Relaxed structures from a DFT study of the Ga vacancy at the threading mixed (a+c) dislocation in GaN (P63mc)

They can include metastable forms and reference structures, such as a clean host or a free molecule. Learned potentials proposed many of the starting structures, and made any amorphous part.

The defect in the dipole's cell (Ga335N336, net moment 1 μB), relaxed in r2SCAN:
671
Lattice="19.2073 -19.3712 2.4399 18.9034 19.3712 -3.2153 0 0 10.3674" pbc="T T T"
N 16.95 11.988 -1.865
N 21.716 9.212 -1.754
N 20.166 11.982 -1.752
N 23.333 11.996 -1.783
N 15.471 14.831 -1.818
N 18.718 14.764 -1.665
Ga 13.675 10.151 -1.552
N 21.912 14.763 -1.64
N 17.438 17.565 -1.465
Ga 28.03 7.512 -1.416
N 20.614 17.535 -1.449
Ga 16.894 10.112 -1.27
Ga 26.446 10.184 -1.349
Ga 15.334 12.937 -1.318
Ga 24.923 7.432 -1.151
Ga 23.302 10.162 -1.158
Ga 24.932 12.924 -1.179
Ga 18.56 7.347 -1.125
Ga 21.774 7.388 -1.055
Ga 20.119 10.131 -1.136
Ga 18.569 12.895 -1.128
Ga 21.77 12.908 -1.085
Ga 26.638 4.732 -0.989
Ga 17.146 15.694 -1.009
Ga 20.365 4.612 -0.884
Ga 23.538 4.649 -0.883
Ga 20.349 15.672 -0.947
Ga 35.34 0.98 -0.676
Ga 28.644 2.155 -0.693
N 32.469 4.744 -0.709
Ga 19.068 18.453 -0.739
Ga 32.249 1.22 -0.591
Ga 19.168 1.822 -0.603
Ga 22.341 1.864 -0.597
Ga 25.516 1.914 -0.639
Ga 30.428 -0.851 -0.356
Ga 21.075 -0.927 -0.276
Ga 24.239 -0.89 -0.288
Ga 27.382 -0.797 -0.292
Ga 34.096 3.807 -0.331
N 7.056 4.635 -0.298
Ga 12.852 0.543 -0.126
N 10.335 4.57 -0.123
N 8.845 7.386 -0.072
Ga 26.211 -3.637 0.05
Ga 9.874 0.844 0.022
Ga 3.55 0.92 0.026
Ga 6.718 0.914 0.024
N 31.29 -4.426 0.105
N 10.513 10.194 0.099
Ga 5.416 3.694 0.239
Ga 31.123 3.682 0.178
N 12.111 7.317 0.215
Ga 16.795 -3.791 0.305
Ga 29.475 -3.685 0.303
Ga 8.634 3.663 0.317
N 29.601 4.809 0.327
Ga 28.001 -6.42 0.375
N 13.696 4.412 0.389
Ga 7.189 6.462 0.438
N 13.72 10.169 0.422
Ga 11.914 3.576 0.547
N 28.034 7.461 0.522
Ga 10.417 6.406 0.631
N 15.335 7.274 0.595
N 26.42 10.18 0.597
Ga 31.27 -6.317 0.728
N 12.197 -4.753 0.707
N 16.92 10.117 0.697
N 15.369 12.963 0.652
Ga 15.394 -6.572 0.802
N 18.584 7.326 0.84
N 24.928 7.41 0.794
N 20.124 10.13 0.822
N 23.291 10.163 0.792
N 18.569 12.914 0.833
N 24.894 12.946 0.77
N 10.631 -7.408 0.873
N 17.16 4.502 0.946
N 21.788 7.369 0.9
Ga 12.076 9.195 0.864
N 21.749 12.926 0.869
N 33.466 -1.672 0.97
N 26.707 4.673 0.958
Ga 13.67 6.281 1.012
Ga 29.674 6.573 0.96
N 17.121 15.727 0.953
N 20.314 15.704 1.01
N 20.404 4.579 1.078
N 23.582 4.618 1.069
Ga 28.039 9.278 1.095
Ga 13.69 12.045 1.073
N 7.542 -7.374 1.242
Ga 13.842 -4.051 1.165
Ga 15.277 9.166 1.192
N 19.026 18.496 1.215
Ga 12.269 -6.565 1.313
N 9.217 -4.65 1.259
Ga 33.137 -3.546 1.253
N 35.347 1.02 1.281
N 32.26 1.259 1.338
N 25.531 1.869 1.317
N 28.658 2.041 1.25
N 16.032 1.628 1.365
N 19.195 1.778 1.357
N 22.366 1.831 1.36
Ga 16.966 6.399 1.417
Ga 26.543 6.534 1.39
Ga 18.517 9.197 1.415
Ga 24.894 9.248 1.372
Ga 16.93 11.977 1.353
Ga 15.439 14.796 1.403
Ga 10.679 -9.206 1.494
N 6.15 -4.601 1.492
N 30.314 -0.593 1.479
Ga 21.729 9.224 1.476
Ga 20.156 11.976 1.475
Ga 23.341 11.993 1.45
N 11.2 -1.973 1.557
Ga 15.662 3.494 1.624
Ga 28.384 3.911 1.636
N 34.105 3.861 1.611
Ga 20.214 6.45 1.574
Ga 23.405 6.479 1.566
Ga 18.693 14.746 1.558
Ga 21.894 14.748 1.59
N 4.882 -1.829 1.747
N 8.048 -1.841 1.675
N 14.773 -1.356 1.705
N 17.919 -1.057 1.729
N 21.098 -0.965 1.681
N 24.26 -0.924 1.667
Ga 35.131 -0.857 1.715
N 27.388 -0.845 1.65
Ga 25.21 3.734 1.748
Ga 9.155 -6.486 1.777
Ga 10.823 -3.81 1.838
N 12.838 0.572 1.804
Ga 18.851 3.651 1.769
Ga 22.046 3.697 1.808
Ga 17.414 17.543 1.763
Ga 20.585 17.517 1.779
Ga 32.148 -0.604 1.944
N 19.877 -3.751 2.019
N 23.037 -3.713 1.956
N 26.248 -3.674 2.012
N 3.574 0.944 1.981
N 6.742 0.943 1.979
N 9.889 0.886 1.974
Ga 30.365 1.449 2.026
N 19.865 -14.723 2.129
N 23.04 -14.73 2.091
Ga 7.756 -3.699 2.128
Ga 17.693 0.827 2.119
Ga 20.834 0.91 2.103
Ga 24.002 0.952 2.088
Ga 27.185 1.043 2.052
Ga 33.848 2.024 2.06
N 31.074 3.662 2.118
N 16.744 -14.654 2.245
N 21.602 -11.984 2.228
N 24.805 -11.977 2.232
N 23.252 -9.23 2.242
N 21.615 -6.489 2.177
N 24.81 -6.463 2.174
N 16.772 -3.875 2.242
Ga 4.619 -3.687 2.247
N 29.513 -3.601 2.225
N 5.441 3.72 2.198
N 20.073 -9.249 2.32
N 26.472 -9.211 2.315
N 18.463 -6.537 2.347
N 28.046 -6.416 2.339
Ga 14.659 0.58 2.256
N 8.666 3.699 2.281
N 18.442 -11.969 2.354
Ga 19.568 -1.886 2.447
Ga 22.73 -1.842 2.404
Ga 25.892 -1.791 2.412
Ga 29.024 -1.709 2.384
Ga 12.884 -1.402 2.404
Ga 9.699 -0.998 2.377
Ga 6.508 -0.926 2.439
N 7.213 6.484 2.398
Ga 19.592 -18.449 2.485
Ga 16.4 -2.03 2.531
Ga 3.331 -0.921 2.47
N 11.948 3.595 2.506
Ga 32.635 4.734 2.533
N 15.29 -11.943 2.625
N 16.912 -9.257 2.563
N 10.454 6.427 2.598
Ga 21.438 -15.683 2.68
N 15.332 -6.546 2.74
N 31.334 -6.306 2.708
Ga 21.492 -4.626 2.688
Ga 24.67 -4.588 2.68
Ga 11.559 1.699 2.708
Ga 2.022 1.849 2.697
Ga 8.372 1.818 2.712
Ga 5.193 1.851 2.69
Ga 18.287 -15.666 2.754
Ga 23.193 -12.913 2.821
Ga 23.226 -7.378 2.834
Ga 18.386 -4.685 2.845
Ga 27.919 -4.52 2.837
N 12.113 9.19 2.837
Ga 20.026 -12.921 2.88
Ga 21.674 -10.159 2.904
Ga 24.854 -10.136 2.896
Ga 20.075 -7.415 2.925
Ga 26.428 -7.344 2.906
Ga 7.075 4.609 2.924
N 29.64 6.383 2.923
Ga 28.071 -10.125 3.031
N 13.774 -9.22 2.962
N 13.722 -3.766 2.984
N 13.739 6.296 2.991
N 27.996 9.203 3.033
N 13.713 12.059 3.046
Ga 16.893 -12.887 3.063
Ga 18.526 -10.167 3.059
Ga 29.671 -7.288 3.145
Ga 10.346 4.527 3.09
Ga 8.835 7.37 3.144
N 12.175 -11.864 3.15
Ga 16.953 -7.444 3.198
N 33.105 -3.537 3.201
N 15.309 9.166 3.165
N 12.207 -6.512 3.253
Ga 15.314 -4.711 3.308
N 26.5 6.482 3.325
N 24.868 9.223 3.318
Ga 10.48 10.181 3.31
N 16.947 11.995 3.32
Ga 13.769 -12.856 3.394
Ga 15.385 -10.159 3.372
N 10.63 -9.189 3.433
Ga 31.353 -4.438 3.368
N 16.995 6.377 3.384
Ga 12.075 7.29 3.425
N 18.531 9.193 3.378
N 21.724 9.21 3.43
N 20.168 11.982 3.433
N 23.338 11.99 3.4
N 15.457 14.855 3.376
N 15.564 3.521 3.549
N 20.207 6.425 3.532
N 23.38 6.444 3.516
N 18.714 14.769 3.521
N 21.913 14.761 3.544
Ga 13.834 -7.433 3.637
N 28.415 3.86 3.615
Ga 13.762 4.419 3.638
Ga 13.675 10.156 3.633
N 9.098 -6.451 3.72
N 35.089 -0.808 3.668
N 18.807 3.624 3.727
N 25.188 3.688 3.695
Ga 28.135 7.391 3.714
N 20.614 17.537 3.736
N 17.437 17.578 3.722
Ga 12.266 -10.094 3.831
N 10.729 -3.727 3.774
N 22.011 3.66 3.763
Ga 15.302 7.284 3.805
Ga 26.475 10.145 3.831
N 32.083 -0.58 3.851
Ga 16.895 10.116 3.913
Ga 15.328 12.951 3.866
Ga 12.345 -4.716 3.952
N 23.954 0.909 4.047
N 27.146 1.007 4.015
N 30.306 1.338 3.953
N 33.776 2.095 4.005
Ga 30.212 4.637 3.951
Ga 24.961 7.419 4.032
Ga 20.123 10.13 4.047
Ga 23.315 10.155 4.024
Ga 24.942 12.91 4.003
Ga 10.705 -7.403 4.116
N 7.691 -3.653 4.074
N 17.644 0.794 4.068
N 20.786 0.867 4.058
Ga 26.751 4.727 4.133
Ga 18.566 7.348 4.059
Ga 21.789 7.384 4.127
Ga 18.569 12.898 4.056
Ga 21.774 12.906 4.098
N 4.571 -3.652 4.199
N 14.625 0.558 4.189
Ga 17.114 4.556 4.16
Ga 17.139 15.705 4.173
Ga 20.348 15.673 4.236
N 28.939 -1.78 4.301
Ga 33.468 -1.724 4.251
N 12.831 -1.322 4.341
N 9.641 -0.948 4.337
Ga 20.382 4.612 4.298
Ga 23.589 4.644 4.291
N 19.611 -18.422 4.441
N 19.52 -1.933 4.401
N 22.682 -1.887 4.358
N 25.844 -1.841 4.366
N 3.282 -0.882 4.425
N 6.451 -0.882 4.395
N 32.294 4.828 4.435
Ga 19.066 18.456 4.445
Ga 7.578 -7.384 4.484
Ga 9.249 -4.68 4.503
N 16.399 -2.104 4.482
Ga 35.294 1.004 4.504
Ga 28.668 2.096 4.5
N 21.457 -15.659 4.636
N 21.448 -4.662 4.641
N 24.648 -4.619 4.64
Ga 32.155 1.282 4.582
Ga 16.002 1.712 4.587
Ga 19.168 1.823 4.582
N 5.148 1.889 4.645
Ga 22.339 1.867 4.59
Ga 25.511 1.918 4.56
N 18.297 -15.638 4.707
Ga 6.146 -4.62 4.728
Ga 30.316 -0.567 4.705
N 11.496 1.78 4.667
N 1.969 1.887 4.651
N 8.332 1.864 4.669
N 20.026 -12.903 4.831
N 23.206 -12.895 4.776
N 23.211 -7.39 4.789
N 18.315 -4.735 4.79
N 27.925 -4.554 4.802
Ga 11.148 -2.062 4.789
N 21.665 -10.154 4.855
N 24.863 -10.13 4.854
N 20.037 -7.429 4.873
N 26.437 -7.353 4.868
Ga 8.017 -1.877 4.901
Ga 14.743 -1.275 4.944
Ga 21.073 -0.925 4.907
Ga 24.235 -0.887 4.895
Ga 27.375 -0.805 4.884
Ga 33.902 3.847 4.878
N 7.051 4.634 4.886
N 16.88 -12.859 5.007
N 18.498 -10.16 5.005
N 28.097 -10.122 4.997
Ga 4.854 -1.851 4.975
Ga 17.896 -0.994 4.952
N 16.892 -7.463 5.14
N 29.707 -7.301 5.118
Ga 12.852 0.543 5.059
N 10.334 4.57 5.061
N 8.843 7.384 5.111
Ga 18.074 -17.5 5.185
N 15.201 -4.8 5.245
Ga 23.014 -3.679 5.182
Ga 26.219 -3.635 5.231
Ga 9.873 0.844 5.205
Ga 3.542 0.923 5.209
Ga 6.715 0.915 5.207
Ga 23.07 -14.755 5.321
N 13.74 -12.799 5.325
N 15.342 -10.148 5.313
N 31.309 -4.398 5.316
Ga 19.864 -3.711 5.251
N 10.511 10.189 5.282
Ga 19.905 -14.756 5.368
Ga 21.614 -6.466 5.409
Ga 24.792 -6.439 5.4
Ga 5.408 3.695 5.423
N 12.111 7.316 5.399
Ga 16.795 -14.704 5.512
Ga 21.629 -11.996 5.462
Ga 24.813 -11.987 5.457
Ga 23.257 -9.223 5.471
Ga 26.458 -9.205 5.536
Ga 16.793 -3.794 5.489
Ga 29.506 -3.549 5.47
Ga 8.632 3.663 5.501
Ga 18.489 -11.991 5.594
Ga 20.098 -9.243 5.557
N 13.758 -7.465 5.576
Ga 18.487 -6.51 5.588
Ga 28.015 -6.393 5.555
N 13.697 4.41 5.573
Ga 7.185 6.461 5.621
N 13.718 10.169 5.606
Ga 11.913 3.575 5.73
N 28.007 7.437 5.656
N 12.194 -10.121 5.769
Ga 16.965 -9.267 5.804
Ga 10.415 6.405 5.814
N 15.335 7.274 5.779
N 26.415 10.176 5.775
N 15.362 12.968 5.834
Ga 15.365 -11.973 5.869
Ga 31.268 -6.303 5.914
N 12.195 -4.764 5.89
N 16.917 10.119 5.88
Ga 15.392 -6.58 5.986
N 29.829 4.673 6.022
N 18.582 7.326 6.023
N 24.921 7.416 5.98
Ga 12.075 9.193 6.047
N 20.122 10.131 6.005
N 23.288 10.165 5.974
N 18.567 12.914 6.016
N 24.893 12.944 5.951
N 10.635 -7.432 6.056
N 17.159 4.502 6.13
N 26.626 4.704 6.07
Ga 29.635 6.603 6.144
N 21.784 7.37 6.082
N 21.747 12.926 6.052
N 17.113 15.725 6.135
Ga 13.838 -9.259 6.205
N 33.468 -1.618 6.21
N 23.57 4.616 6.245
Ga 13.67 6.281 6.195
N 20.311 15.702 6.193
Ga 13.84 -4.061 6.347
N 20.401 4.578 6.259
Ga 28.029 9.262 6.257
Ga 13.684 12.047 6.254
Ga 12.279 -11.915 6.381
N 7.554 -7.402 6.427
N 9.218 -4.66 6.443
Ga 33.102 -3.506 6.435
Ga 15.276 9.166 6.375
N 19.02 18.491 6.399
Ga 12.269 -6.576 6.497
N 35.325 1.044 6.46
N 32.173 1.376 6.541
N 16.032 1.628 6.549
N 19.198 1.778 6.542
N 22.375 1.83 6.548
N 25.564 1.874 6.522
N 28.729 2.012 6.451
Ga 16.926 11.98 6.534
N 30.328 -0.824 6.552
Ga 16.964 6.399 6.6
Ga 26.529 6.542 6.577
Ga 18.515 9.198 6.598
Ga 24.889 9.252 6.555
Ga 23.339 11.994 6.633
Ga 15.424 14.8 6.577
Ga 10.696 -9.231 6.682
N 6.154 -4.611 6.677
N 11.201 -1.978 6.74
Ga 28.165 3.819 6.7
Ga 23.397 6.478 6.744
Ga 21.726 9.225 6.659
Ga 20.154 11.976 6.657
Ga 18.688 14.745 6.74
N 24.262 -0.927 6.85
N 27.391 -0.871 6.835
Ga 15.658 3.495 6.805
N 33.994 3.909 6.817
Ga 20.211 6.45 6.756
Ga 21.893 14.747 6.772
N 4.883 -1.833 6.931
N 8.05 -1.846 6.858
N 14.775 -1.354 6.889
N 17.92 -1.057 6.913
N 21.099 -0.966 6.864
Ga 35.125 -0.84 6.9
Ga 25.178 3.735 6.94
Ga 17.406 17.533 6.943
Ga 9.161 -6.499 6.96
Ga 10.823 -3.815 7.021
N 12.837 0.57 6.988
Ga 18.848 3.651 6.952
Ga 22.037 3.697 6.989
Ga 20.583 17.513 6.961
N 18.008 -17.453 7.137
N 23.036 -3.714 7.139
Ga 32.032 -0.521 7.065
N 19.876 -3.751 7.202
N 26.245 -3.684 7.196
N 3.571 0.944 7.165
N 6.741 0.941 7.162
N 9.889 0.884 7.157
Ga 27.25 1.01 7.237
Ga 33.837 2.048 7.23
N 30.686 4.162 7.173
N 19.83 -14.726 7.319
N 23.027 -14.732 7.276
Ga 7.758 -3.705 7.311
Ga 17.694 0.827 7.303
Ga 20.839 0.909 7.287
Ga 24.02 0.949 7.271
Ga 30.542 2.185 7.257
N 21.592 -11.988 7.413
N 24.799 -11.981 7.415
N 23.248 -9.233 7.426
N 21.612 -6.491 7.361
N 24.806 -6.468 7.358
N 16.771 -3.875 7.426
Ga 4.622 -3.693 7.43
N 29.511 -3.647 7.432
Ga 14.658 0.58 7.439
N 5.436 3.719 7.381
N 16.651 -14.665 7.458
N 18.422 -11.974 7.54
N 20.067 -9.251 7.505
N 26.467 -9.218 7.497
N 18.461 -6.538 7.531
N 28.039 -6.436 7.519
N 8.664 3.698 7.464
Ga 19.568 -1.885 7.63
Ga 22.731 -1.842 7.587
Ga 25.894 -1.799 7.595
Ga 29.054 -1.721 7.553
Ga 12.887 -1.408 7.588
Ga 9.7 -1.001 7.561
Ga 6.509 -0.929 7.622
N 7.21 6.482 7.582
Ga 19.573 -18.441 7.669
N 16.905 -9.256 7.747
Ga 16.401 -2.029 7.714
Ga 3.332 -0.923 7.654
N 11.947 3.594 7.688
Ga 32.466 4.759 7.68
N 15.255 -11.936 7.816
N 10.452 6.425 7.782
Ga 18.228 -15.661 7.942
Ga 21.417 -15.681 7.864
N 15.329 -6.544 7.924
N 31.328 -6.315 7.889
Ga 21.491 -4.627 7.871
Ga 24.666 -4.593 7.862
Ga 11.559 1.698 7.891
Ga 2.018 1.85 7.88
Ga 5.192 1.85 7.873
Ga 8.372 1.817 7.895
Ga 23.186 -12.915 8.004
Ga 23.222 -7.381 8.018
Ga 18.385 -4.685 8.029
Ga 27.912 -4.543 8.005
N 12.111 9.187 8.021
Ga 20.01 -12.923 8.065
Ga 21.668 -10.162 8.088
Ga 24.85 -10.141 8.079
N 13.762 -9.216 8.144
Ga 20.072 -7.416 8.109
Ga 26.423 -7.353 8.086
Ga 7.073 4.608 8.107
N 29.504 6.657 8.068
Ga 16.859 -12.888 8.244
Ga 18.517 -10.17 8.244
Ga 28.069 -10.128 8.214
N 13.72 -3.764 8.164
N 13.736 6.295 8.174
N 27.954 9.271 8.204
N 13.714 12.052 8.229
N 12.13 -11.843 8.33
Ga 29.667 -7.296 8.326
Ga 10.345 4.526 8.274
Ga 8.833 7.367 8.327
N 15.308 9.163 8.348
Ga 16.95 -7.443 8.382
N 12.201 -6.51 8.436
N 33.075 -3.523 8.39
Ga 15.312 -4.708 8.492
Ga 31.293 -4.432 8.511
N 26.467 6.495 8.528
N 24.854 9.236 8.503
Ga 10.478 10.175 8.494
Ga 13.716 -12.851 8.59
Ga 15.373 -10.155 8.557
N 10.617 -9.183 8.62
N 28.088 3.767 8.632
N 16.991 6.376 8.567
Ga 12.073 7.288 8.608
N 18.529 9.191 8.56
N 15.559 3.521 8.731
Ga 29.591 4.902 8.737
N 20.198 6.424 8.714
N 23.356 6.445 8.696
Ga 13.829 -7.43 8.82
Ga 13.759 4.418 8.821
N 9.092 -6.449 8.902
N 35.075 -0.812 8.854
N 18.796 3.622 8.91
N 21.982 3.654 8.945
N 25.11 3.689 8.892
Ga 12.253 -10.082 9.02
N 10.726 -3.727 8.957
N 32.003 -0.54 9.024
Ga 15.3 7.282 8.989
Ga 12.343 -4.714 9.136
N 20.788 0.864 9.241
N 23.961 0.9 9.227
N 27.188 0.987 9.194
N 33.848 2.065 9.174
Ga 10.698 -7.398 9.302
N 7.689 -3.653 9.257
N 17.644 0.794 9.252
N 30.589 2.142 9.282
Ga 17.107 4.555 9.343
N 4.57 -3.654 9.382
Ga 33.439 -1.73 9.372
N 14.625 0.557 9.373
N 22.686 -1.888 9.543
N 28.952 -1.788 9.502
N 12.831 -1.323 9.525
N 9.64 -0.948 9.521
N 19.601 -18.416 9.624
N 19.521 -1.934 9.585
N 25.858 -1.841 9.551
N 3.281 -0.885 9.608
N 6.451 -0.883 9.578
Ga 7.577 -7.387 9.664
Ga 9.246 -4.679 9.686
N 16.4 -2.103 9.665
N 21.443 -15.658 9.819
N 21.446 -4.663 9.824
N 24.644 -4.621 9.823
Ga 16.002 1.712 9.77
N 1.981 1.886 9.834
N 5.152 1.888 9.828
N 18.262 -15.629 9.891
Ga 6.146 -4.621 9.91
N 11.497 1.78 9.85
N 8.334 1.864 9.853
N 20.016 -12.901 10.014
N 23.201 -12.896 9.959
N 21.662 -10.155 10.039
N 24.859 -10.134 10.037
N 23.209 -7.392 9.973
N 18.315 -4.734 9.974
N 27.896 -4.586 9.977
Ga 11.148 -2.062 9.973
N 20.036 -7.429 10.056
N 26.428 -7.365 10.05
Ga 8.017 -1.877 10.084
Ga 14.744 -1.274 10.127
Ga 17.898 -0.993 10.135
N 16.859 -12.846 10.186
N 18.494 -10.159 10.189
N 28.094 -10.125 10.181
Ga 4.854 -1.853 10.158
N 16.892 -7.46 10.324
N 29.702 -7.309 10.302
Ga 18.065 -17.493 10.367
N 15.201 -4.793 10.428
Ga 19.864 -3.711 10.435
Ga 23.012 -3.681 10.366
Ga 19.889 -14.755 10.546
Ga 23.064 -14.756 10.502
N 13.695 -12.762 10.548
N 15.335 -10.137 10.497
Ga 21.624 -11.998 10.644
Ga 24.81 -11.99 10.64
Ga 21.613 -6.467 10.592
Ga 24.789 -6.441 10.584
Ga 16.747 -14.692 10.669
Ga 20.096 -9.244 10.74
Ga 23.254 -9.225 10.654
Ga 26.454 -9.213 10.721
Ga 18.478 -11.991 10.776
N 13.758 -7.45 10.759
Ga 18.487 -6.509 10.771
Ga 15.349 -11.964 11.05
N 12.185 -10.078 10.957
Ga 16.962 -9.264 10.987
Ga 13.838 -9.24 11.39
Ga 12.258 -11.859 11.586
N 18.037 -17.457 12.32
